Relaxed surfaces of SiNBr (Pbca)

Miller indices refer to the conventional cell with roughly a = 16.8 Å, b = 5.5 Å, c = 4.9 Å. A slab's termination, or an adsorbate's site, needn't be the most stable one. Unless it was free, the lattice is the bulk crystal's, which may come from another functional.

A (100) slab (8 Br, 8 N and 8 Si atoms), relaxed in r2SCAN+rVV10:
24
Lattice="4.8818 0 0 0 5.5105 0 0 0 27.8192" pbc="T T F"
Br 3.695 2.772 6.951
Br 1.254 5.493 6.951
Si 3.395 3.29 9.064
Si 0.955 4.976 9.064
N 1.714 3.459 9.428
N 4.155 4.807 9.428
N 1.714 0.703 10.017
N 4.155 2.052 10.017
Si 3.396 0.535 10.379
Si 0.955 2.221 10.379
Br 3.695 0.017 12.495
Br 1.255 2.738 12.495
Br 3.627 2.773 15.324
Br 1.186 5.493 15.324
Si 3.927 3.29 17.44
Si 1.486 4.976 17.44
N 0.727 3.458 17.802
N 3.168 4.808 17.802
N 0.727 0.704 18.391
N 3.168 2.052 18.391
Si 3.927 0.534 18.755
Si 1.486 2.221 18.755
Br 3.628 0.017 20.868
Br 1.187 2.738 20.868
